Relaxed structures: amorphous Mo74Ti17Ni9

A learned potential made each cell by melting and quenching, and DFT then relaxed it at 0 K.

A cell of the glass, with its volume free (74 Mo, 9 Ni and 17 Ti atoms), relaxed in r2SCAN:
100
Lattice="11.6115 0 0 0 11.6115 0 0 0 11.6115" pbc="T T T"
Ni 10.868 0.723 0.25
Mo 7.113 5.008 0.267
Ni 0.281 7.736 0.388
Mo 4.873 6.14 0.485
Mo 4.859 9.172 0.687
Ti 2.39 3.853 0.845
Mo 9.986 5.691 0.915
Mo 9.125 8.094 1.119
Mo 1.438 1.329 1.444
Ti 8.619 0.968 1.481
Ti 0.484 10.115 1.545
Mo 11.194 3.204 1.573
Ti 5.282 3.463 1.582
Mo 7.303 9.902 1.614
Mo 3.146 10.999 1.564
Mo 5.577 0.374 1.733
Mo 0.878 5.638 1.846
Mo 2.614 7.858 1.984
Mo 6.293 7.534 2.116
Mo 8.306 3.634 2.152
Ni 9.79 10.31 2.386
Mo 3.373 5.335 2.84
Mo 3.629 1.974 2.893
Mo 8.385 6.215 2.872
Mo 11.163 7.806 2.871
Mo 11.139 0.741 2.972
Mo 5.995 5.172 3.408
Ti 4.934 9.533 3.357
Mo 6.767 2.086 3.575
Mo 10.515 5.129 3.683
Ni 7.076 11.079 3.729
Ti 1.315 3.273 3.925
Ti 8.503 8.815 3.861
Mo 1.966 0.183 3.967
Mo 1.801 9.101 3.999
Mo 9.807 2.663 4.07
Mo 9.178 0.224 4.497
Ti 1.396 6.321 4.509
Mo 5.029 0.533 4.625
Mo 4.064 7.132 4.623
Mo 4.536 3.564 4.738
Mo 11.208 10.134 4.722
Mo 6.634 7.095 5.043
Mo 7.778 4.017 5.055
Mo 10.968 7.622 5.42
Ni 8.873 6.382 5.531
Mo 11.575 1.384 5.64
Mo 6.176 9.567 5.736
Ti 3.579 10.123 5.694
Mo 3.043 1.715 5.97
Mo 10.943 4.433 6.051
Mo 2.673 4.85 6.145
Ti 7.458 0.156 6.412
Mo 8.812 9.15 6.368
Mo 5.601 5.291 6.531
Mo 2.064 8.068 6.599
Mo 6.231 2.396 6.698
Ni 10.097 11.316 6.846
Mo 1.442 11.281 6.908
Mo 9.196 2.206 7.078
Mo 4.681 7.846 7.181
Mo 1.081 2.81 7.397
Mo 8.181 4.828 7.436
Mo 4.588 0.195 7.473
Mo 0.767 5.923 7.572
Ti 4.2 3.467 7.824
Mo 10.032 6.848 7.817
Ti 11.408 9.232 7.764
Mo 7.371 7.468 7.896
Ti 6.228 9.973 8.436
Mo 3.468 6.151 8.524
Mo 2.893 9.776 8.552
Mo 11.55 0.584 8.68
Ni 7.179 0.777 8.673
Mo 10.396 3.712 8.737
Mo 8.918 9.909 8.763
Ti 2.667 1.263 8.978
Ni 5.187 1.777 9.338
Mo 7.331 3.344 9.287
Mo 5.981 5.77 9.264
Mo 2.079 4.29 9.435
Mo 1.284 7.614 9.453
Ti 9.217 1.072 9.87
Mo 4.749 8.242 9.867
Mo 8.716 5.733 9.952
Mo 10.069 7.843 10.193
Mo 11.56 9.988 10.319
Ti 0.552 2.416 10.546
Mo 4.629 3.997 10.518
Mo 4.369 11.183 10.513
Ti 11.57 5.328 10.581
Mo 7.183 8.117 10.75
Ni 1.704 0.039 10.889
Mo 6.875 10.886 10.866
Mo 2.345 9.2 11.234
Mo 9.418 3.307 11.273
Mo 2.561 6.377 11.326
Mo 6.702 2.013 11.37
Mo 9.32 10.333 11.414
Mo 3.578 1.818 11.545

A cell of the glass, with its volume free (74 Mo, 9 Ni and 17 Ti atoms), relaxed in r2SCAN:
100
Lattice="11.6144 0 0 0 11.6144 0 0 0 11.6144" pbc="T T T"
Mo 3.277 0.999 0.142
Mo 11.065 4.626 0.392
Ti 8.229 0.684 0.519
Mo 5.31 8.123 0.666
Ni 10.81 1.901 0.963
Mo 5.566 11.248 1.015
Mo 1.094 0.201 1.064
Mo 3.058 9.707 1.092
Mo 8.843 3.481 1.196
Ti 6.432 5.022 1.18
Mo 1.709 3.419 1.254
Mo 3.85 5.556 1.261
Ni 8.808 6.069 1.341
Ti 1.222 6.829 1.318
Mo 10.449 8.007 1.439
Mo 10.192 10.889 1.531
Mo 7.955 9.181 1.752
Mo 4.205 2.905 1.881
Mo 6.609 2.43 2.466
Ni 10.982 5.68 2.645
Mo 6.59 6.99 2.815
Ti 1.055 9.565 2.773
Mo 3.714 11.524 2.829
Mo 3.409 7.362 2.949
Mo 9.164 1.648 3.078
Mo 5.203 9.394 3.091
Ti 11.172 3.364 3.177
Ti 7.208 11.363 3.203
Mo 0.022 0.46 3.32
Ti 1.969 4.991 3.444
Mo 8.145 4.573 3.499
Ni 10.229 9.5 3.641
Ti 2.122 2.188 3.69
Mo 9.298 7.158 3.673
Ti 5.088 4.934 3.963
Mo 0.459 7.57 4.131
Mo 4.626 1.829 4.422
Mo 7.454 8.98 4.504
Ni 2.14 11.425 4.733
Mo 2.835 8.999 4.81
Mo 7.065 1.647 5.014
Ni 5.184 7.463 4.973
Mo 9.367 11.425 5.009
Mo 9.439 3.234 5.335
Mo 10.757 5.666 5.28
Mo 4.996 10.624 5.429
Mo 7.684 6.148 5.464
Mo 11.446 1.314 5.589
Mo 2.825 6.298 5.559
Mo 0.813 3.718 5.724
Mo 0.26 10.114 5.802
Mo 3.419 3.869 6.035
Mo 9.615 8.766 6.139
Mo 6.569 3.767 6.21
Mo 2.889 1.44 6.377
Mo 7.412 10.915 6.547
Mo 6.688 8.255 6.846
Mo 0.88 7.909 6.869
Ti 5.278 5.736 7.075
Ti 3.872 8.256 7.12
Mo 8.56 1.816 7.294
Mo 2.631 10.523 7.308
Ti 5.541 1.388 7.361
Mo 0.972 5.434 7.568
Mo 9.219 4.446 7.651
Mo 10.116 6.866 7.844
Mo 9.958 11.252 7.775
Mo 11.068 2.564 7.912
Mo 0.89 0.512 8.003
Mo 5.584 10.421 8.2
Ni 4.541 3.461 8.273
Ti 2.063 3.199 8.447
Mo 7.518 6.232 8.557
Ti 3.231 5.933 8.696
Mo 8.256 9.026 8.705
Mo 11.325 9.355 8.727
Ni 3.293 1.066 9.03
Ti 6.856 3.375 8.987
Ni 2.402 8.66 9.01
Mo 7.827 0.412 9.246
Mo 5.429 7.88 9.333
Mo 11.08 4.631 9.578
Ti 0.761 7.1 9.826
Mo 5.503 0.881 10.164
Mo 1.714 10.942 10.212
Mo 9.482 2.547 10.279
Mo 5.287 5.48 10.328
Ti 4.127 10.122 10.298
Mo 10.857 0.29 10.405
Mo 9.915 7.239 10.521
Mo 0.951 2.196 10.625
Mo 8.387 4.869 10.603
Mo 3.992 3.356 10.763
Mo 1.993 4.933 10.762
Mo 9.362 9.842 10.847
Mo 6.795 10.016 10.793
Mo 3.124 7.549 11.098
Mo 7.497 7.409 11.162
Mo 6.531 2.67 11.518
Mo 0.381 9.269 11.58

A cell of the glass, with its volume free (74 Mo, 9 Ni and 17 Ti atoms), relaxed in r2SCAN:
100
Lattice="11.6069 0 0 0 11.6069 0 0 0 11.6069" pbc="T T T"
Ni 1.416 8.669 0.029
Mo 11.415 3.863 0.209
Mo 2.132 6.107 0.155
Mo 10.615 0.923 0.266
Ti 8.663 2.734 0.47
Ti 7.636 11.583 0.696
Mo 4.397 0.403 0.84
Mo 6.855 7.009 0.764
Ti 3.835 8.36 0.913
Ti 1.678 1.932 1.042
Mo 5.958 9.783 1.038
Ti 4.295 3.424 1.098
Mo 11.258 6.893 1.212
Ni 6.42 2.367 1.663
Mo 8.809 8.795 1.683
Ni 2.457 10.351 1.666
Mo 9.096 5.437 1.804
Mo 11.5 9.795 1.779
Mo 1.74 4.412 2.2
Mo 4.203 5.96 2.349
Mo 10.539 2.98 2.532
Mo 6.67 4.736 2.479
Mo 9.279 0.519 2.564
Mo 1.763 7.465 2.561
Mo 0.411 0.541 2.833
Mo 5.995 7.721 3.007
Mo 6.154 0.572 3.181
Mo 4.568 10.204 3.218
Mo 3.12 1.109 3.326
Mo 11.38 5.567 3.59
Mo 7.605 9.673 3.636
Mo 10.579 8.104 3.743
Mo 7.923 2.768 3.793
Mo 4.745 3.36 3.819
Ti 1.524 9.814 3.965
Mo 0.911 2.831 4.145
Ti 8.261 6.408 4.147
Mo 10.327 10.583 4.338
Mo 2.68 5.174 4.446
Ti 3.709 8.086 4.539
Ni 10.326 1.598 4.805
Mo 5.44 5.642 4.912
Mo 8.137 0.302 5.095
Ti 9.95 4.022 5.31
Mo 1.168 7.301 5.252
Mo 5.882 10.358 5.523
Mo 3.358 11.069 5.513
Mo 0.89 0.256 5.555
Mo 5.712 1.479 5.627
Mo 2.86 2.178 5.761
Ti 6.271 7.831 5.765
Mo 7.028 3.894 5.958
Mo 10.307 6.673 6.005
Mo 8.729 9.105 6.137
Mo 1.045 4.606 6.457
Mo 11.286 9.357 6.498
Mo 4.247 4.075 6.731
Mo 3.288 6.758 6.723
Mo 8.524 2.185 6.971
Mo 7.911 6.157 6.987
Mo 11.563 2.416 7.055
Mo 2.164 9.34 7.077
Ti 10.104 0.142 7.162
Mo 7.151 11.249 7.591
Mo 4.593 9.162 7.653
Mo 4.178 0.151 7.789
Mo 0.656 6.94 7.848
Mo 9.888 4.869 7.976
Ti 5.357 6.221 8.091
Mo 7.08 8.645 8.144
Mo 1.537 0.18 8.217
Mo 5.833 1.979 8.215
Ti 2.647 2.676 8.256
Ti 9.673 7.708 8.685
Ni 9.394 10.05 8.663
Mo 2.786 5.36 8.848
Ti 7.607 3.668 9.105
Mo 0.554 9.465 9.202
Mo 0.404 4.332 9.256
Ni 10.924 0.081 9.514
Mo 10.114 2.516 9.547
Mo 2.947 7.747 9.556
Mo 8.324 0.756 9.683
Mo 5.009 3.9 9.71
Mo 7.359 6.336 9.794
Mo 5.826 11.024 9.993
Ni 0.856 1.906 10.08
Ti 3.235 10.221 10.15
Mo 5.383 8.32 10.215
Mo 0.076 6.894 10.264
Mo 3.514 1.319 10.352
Ti 7.82 9.255 10.631
Mo 9.533 5.085 10.719
Mo 6.18 1.918 10.933
Mo 2.532 3.74 10.863
Mo 10.413 9.559 11.13
Mo 4.722 5.902 11.194
Ni 9.206 7.372 11.316
Mo 1.17 11.31 11.284
Ni 6.913 4.404 11.589

A cell of the glass, with its volume free (74 Mo, 9 Ni and 17 Ti atoms), relaxed in r2SCAN:
100
Lattice="11.6154 0 0 0 11.6154 0 0 0 11.6154" pbc="T T T"
Mo 9.089 10.839 0.13
Ti 2.715 9.36 0.208
Mo 3.985 0.588 0.326
Mo 5.147 5.025 0.338
Mo 0.621 7.149 0.458
Mo 4.947 7.523 0.564
Mo 0.308 4.258 0.702
Mo 7.352 8.58 0.733
Mo 11.034 1.454 0.927
Mo 9.392 3.847 1.073
Mo 6.497 0.484 1.201
Mo 9.752 8.44 1.343
Mo 7.569 6.081 1.4
Ni 2.881 4.86 1.572
Mo 6.975 3.389 1.781
Mo 4.729 9.801 1.899
Mo 4.576 2.828 2.057
Mo 1.685 11.141 2.137
Ti 2.051 2.315 2.276
Mo 8.899 1.414 2.415
Ti 2.981 7.228 2.409
Ti 10.402 10.747 2.403
Mo 0.596 8.64 2.456
Ti 10.387 6.263 2.787
Mo 7.581 10.225 2.789
Mo 5.436 5.739 2.877
Mo 4.172 0.427 3.019
Mo 10.996 3.371 2.978
Mo 1.219 5.395 3.349
Ni 7.955 7.335 3.44
Mo 11.58 0.865 3.7
Mo 5.567 8.116 3.67
Mo 8.452 4.443 3.83
Mo 6.8 1.475 3.863
Mo 2.942 9.394 3.989
Mo 3.353 4.209 4.115
Ni 5.867 3.803 4.235
Mo 9.845 8.857 4.173
Mo 0.32 10.097 4.682
Mo 5.647 10.718 4.79
Mo 8.915 11.479 4.777
Mo 1.085 2.773 4.898
Mo 2.471 0.113 5.039
Ti 3.634 6.708 5.127
Ti 0.826 7.392 5.115
Mo 9.777 2.342 5.194
Mo 11.033 4.839 5.201
Mo 4.624 1.922 5.328
Ti 6.759 5.921 5.43
Mo 9.378 6.871 5.548
Mo 7.24 8.916 5.564
Mo 7.16 3.02 6.138
Ni 1.837 4.971 6.1
Mo 4.202 9.054 6.29
Mo 0.005 0.367 6.479
Mo 4.478 4.69 6.608
Mo 6.965 0.53 6.814
Mo 2.497 2.2 6.811
Mo 9.115 4.478 6.949
Mo 11.165 8.443 7.016
Ti 9.046 10.012 6.996
Ti 1.835 9.642 7.178
Mo 4.195 11.576 7.268
Mo 5.494 7.108 7.379
Mo 9.524 1.398 7.528
Mo 0.125 3.211 7.551
Mo 11.362 5.893 7.586
Mo 8.203 7.388 7.747
Mo 2.339 6.911 7.816
Mo 5.162 2.662 7.976
Ti 6.247 9.756 8.104
Ti 6.884 4.956 8.178
Mo 2.444 4.314 8.528
Mo 1.071 0.313 8.748
Ni 7.613 2.543 8.783
Mo 10.722 10.359 8.923
Ni 9.201 5.71 9.201
Mo 8.295 11.535 9.294
Mo 3.241 1.662 9.363
Mo 4.111 8.179 9.399
Mo 5.846 0.593 9.542
Mo 4.648 5.396 9.485
Mo 3.427 10.586 9.503
Mo 1.224 8.459 9.621
Ti 9.974 3.351 9.833
Ni 8.163 9.18 9.825
Ni 0.733 2.716 9.99
Ti 0.384 5.453 9.963
Ti 10.185 7.981 9.951
Mo 6.791 7.088 10.132
Ni 10.614 0.907 10.178
Mo 7.553 4.409 10.748
Mo 5.539 2.712 10.883
Mo 2.755 6.338 10.91
Ti 5.726 9.995 10.902
Mo 8.195 1.743 11.246
Mo 1.563 0.653 11.35
Ti 2.818 3.43 11.26
Mo 0.021 10.093 11.46
Mo 9.705 6.033 11.551

A cell of the glass, with its volume free (74 Mo, 9 Ni and 17 Ti atoms), relaxed in r2SCAN:
100
Lattice="11.6135 0 0 0 11.6135 0 0 0 11.6135" pbc="T T T"
Mo 4.601 0.26 0.351
Mo 2.481 7.251 0.447
Mo 10.885 11.554 0.4
Mo 5.039 5.737 0.663
Mo 10.84 4.33 0.84
Mo 0.171 8.594 0.752
Mo 7.818 0.6 1.024
Mo 7.011 7.742 0.951
Mo 6.352 3.014 1.099
Mo 9.219 9.625 1.116
Mo 3.397 2.977 1.404
Mo 9.482 6.734 1.719
Mo 2.031 0.83 1.832
Mo 6.293 10.292 1.751
Mo 10.437 1.763 2.121
Ti 0.411 6.199 2.108
Mo 3.238 9.998 2.329
Mo 8.474 3.81 2.389
Mo 1.095 3.46 2.486
Mo 3.166 5.455 2.465
Ti 4.775 7.922 2.623
Ti 0.351 10.419 2.567
Mo 6.654 5.853 2.739
Mo 4.716 0.973 2.753
Ti 9.207 11.046 3.155
Ni 10.538 8.512 3.313
Mo 7.77 8.585 3.3
Mo 7.256 1.331 3.476
Mo 5.428 3.673 3.457
Mo 1.864 7.79 3.478
Mo 10.524 4.348 3.773
Mo 0.449 0.975 3.966
Mo 5.541 10.45 4.126
Mo 8.831 6.316 4.222
Mo 3.036 2.945 4.332
Mo 1.27 5.308 4.562
Mo 2.83 0.134 4.764
Mo 7.653 3.667 4.805
Mo 3.932 6.119 4.818
Ti 9.667 1.727 4.93
Mo 0.972 9.68 5.025
Mo 6.152 8.036 5.121
Mo 3.549 8.849 5.096
Ni 10.481 10.848 5.148
Mo 11.066 6.993 5.295
Mo 5.337 1.382 5.389
Ni 6.482 5.685 5.467
Mo 0.816 2.806 5.639
Mo 7.725 10.996 5.581
Ti 9.3 8.826 5.707
Ti 5.052 3.87 6.164
Ti 9.526 4.536 6.533
Mo 7.67 1.856 6.599
Mo 0.56 0.434 6.735
Mo 2.546 4.577 6.704
Ni 8.412 6.784 6.72
Ti 1.543 7.345 6.668
Mo 4.996 10.776 6.672
Ni 0.139 4.957 7.132
Ni 6.933 9.005 7.072
Mo 3.142 1.541 7.188
Ni 10.517 2.48 7.292
Mo 3.854 6.928 7.321
Mo 2.674 10.086 7.259
Ni 7.216 4.228 7.446
Mo 11.491 9.561 7.496
Mo 9.568 11.552 7.455
Ti 6.248 6.364 7.847
Mo 10.752 7.18 8.235
Mo 5.521 2.054 8.286
Ti 6.984 11.329 8.363
Ti 8.597 8.821 8.533
Ti 1.212 2.906 8.589
Mo 3.859 4.085 8.68
Mo 5.1 8.865 8.695
Mo 8.45 2.485 8.979
Mo 8.795 5.71 9.089
Mo 1.587 5.821 9.146
Mo 1.39 11.457 9.253
Mo 10.802 1.174 9.375
Mo 4.215 11.1 9.431
Mo 10.765 4.215 9.53
Ti 2.043 8.549 9.597
Ni 6.659 4.32 9.777
Mo 4.104 6.37 9.947
Mo 11.066 9.7 10.025
Mo 6.595 7.115 10.213
Mo 8.861 11.318 10.237
Mo 3.056 1.658 10.273
Mo 6.548 1.405 10.501
Mo 6.756 9.973 10.778
Mo 4.685 3.509 10.893
Mo 11.343 6.542 10.909
Mo 9.12 7.956 10.865
Mo 0.682 2.13 11.377
Ti 9.24 2.445 11.45
Mo 1.905 4.544 11.362
Ti 4.49 8.833 11.474
Ti 8.173 5.157 11.591
Mo 2.122 10.549 11.597
